Relaxed structures: AlAs0.5625Sb0.4375/GaAs0.5Sb0.5 on GaAs0.5Sb0.5(001)

Each layer is strained to the substrate's lattice, and an alloy is one quasirandom cell.

Bulk AlAs0.5625Sb0.4375, strained in its (001) plane (16 Al, 9 As and 7 Sb atoms), relaxed in r2SCAN+rVV10:
32
Lattice="8.3156 0 0 0 8.3156 0 0 0 11.7557" pbc="T T T"
Al 0.118 0.117 0.737
Al 0.027 4.05 0.825
Al 4.028 0.002 0.854
Al 4.143 4.148 0.938
As 2.032 0.036 2.277
Sb 6.269 0.024 2.254
As 2.046 4.125 2.265
As 6.279 4.114 2.264
Al 1.974 6.231 3.579
Al 2.066 2.089 3.68
Al 6.363 6.131 3.699
Al 6.242 2.166 3.798
As 0.045 2.094 5.112
As 4.104 2.098 5.101
As 0.061 6.219 5.119
Sb 4.121 6.225 5.117
Al 0.097 0.007 6.477
Al 0.113 4.15 6.497
Al 4.05 0.124 6.58
Al 4.034 4.04 6.602
As 2.037 0.039 8.019
Sb 6.265 0.044 8.02
As 2.036 4.12 8.024
Sb 6.265 4.118 8.021
Al 2.067 6.224 9.347
Al 1.974 2.096 9.463
Al 6.232 6.24 9.552
Al 6.366 2.08 9.673
Sb 4.111 2.098 11.044
As 0.076 2.105 11.054
Sb 0.057 6.221 11.05
Sb 4.088 6.212 11.05

A superlattice of the two layers (24 Al, 29 As, 24 Ga and 19 Sb atoms), relaxed in r2SCAN:
96
Lattice="8.3156 0 0 0 8.3156 0 0 0 35.2545" pbc="T T T"
Al 0.064 0.026 0.665
Al -0.001 4.127 0.73
Al 4.074 0.092 0.769
Al 4.164 4.067 0.829
As 2.036 0.033 2.16
Sb 6.263 0.021 2.236
As 2.048 4.126 2.152
As 6.272 4.115 2.204
Al 2.001 6.231 3.498
Al 2.047 2.087 3.594
Al 6.342 6.12 3.663
Al 6.257 2.174 3.756
As 4.093 2.1 5.043
As 0.055 2.097 5.078
As 0.073 6.216 5.052
Sb 4.112 6.221 5.093
Al 0.098 0.001 6.443
Al 4.046 0.131 6.548
Al 0.115 4.156 6.466
Al 4.029 4.032 6.574
As 2.036 0.039 7.999
Sb 6.265 0.044 8.004
As 2.034 4.119 8.005
Sb 6.264 4.118 8.008
Al 2.067 6.221 9.339
Al 1.975 2.096 9.457
Al 6.229 6.241 9.557
Al 6.37 2.079 9.677
As 0.086 2.107 11.066
Sb 4.104 2.097 11.059
Sb 0.064 6.221 11.061
Sb 4.078 6.211 11.06
Al 0.136 0.119 12.517
Al 0.036 4.049 12.612
Al 4.003 8.314 12.633
Al 4.13 4.15 12.722
Sb 6.265 0.025 13.996
As 6.275 4.112 14.037
As 2.029 0.035 14.109
As 2.044 4.124 14.096
Al 1.952 6.228 15.441
Al 2.078 2.09 15.544
Al 6.373 6.146 15.453
Al 6.226 2.147 15.56
As 8.307 2.085 16.911
Sb 4.166 6.232 16.905
As 4.158 2.086 16.951
As 0 6.228 16.955
Ga 8.304 0.036 18.341
Ga 8.264 4.125 18.318
Ga 4.167 0.076 18.423
Ga 4.229 4.08 18.405
As 2.05 0.039 19.782
As 6.263 0.029 19.779
As 6.273 4.126 19.789
Sb 2.059 4.136 19.872
Ga 6.305 6.242 21.133
Ga 6.267 2.069 21.224
Ga 1.988 6.371 21.248
Ga 2.059 1.962 21.34
As 8.271 6.28 22.644
As 4.197 2.029 22.655
As 8.285 2.042 22.684
Sb 4.183 6.27 22.698
Ga 8.309 4.165 23.996
Ga 8.22 0 24.108
Ga 4.159 4.029 24.097
Ga 4.271 0.113 24.211
As 6.278 0.043 25.634
Sb 2.044 4.118 25.642
Sb 6.267 4.131 25.64
Sb 2.055 0.033 25.654
Ga 6.24 6.359 27.064
Ga 6.342 1.971 27.176
Ga 2.086 6.233 27.185
Ga 1.961 2.075 27.296
Sb 4.192 2.042 28.722
As 8.267 2.03 28.723
Sb 4.205 6.28 28.718
Sb 8.277 6.267 28.709
Ga 8.193 4.045 30.138
Ga 4.304 4.16 30.245
Ga 8.312 0.095 30.273
Ga 4.157 0.005 30.378
Sb 2.056 4.136 31.61
As 2.045 0.037 31.726
As 6.27 0.028 31.719
As 6.284 4.128 31.709
Ga 6.35 6.241 33.07
Ga 1.959 6.294 33.097
Ga 2.088 2.04 33.19
Ga 6.24 2.073 33.158
Sb 4.156 6.228 34.544
As 0.004 2.087 34.556
As 4.162 2.087 34.587
As 8.313 6.23 34.589
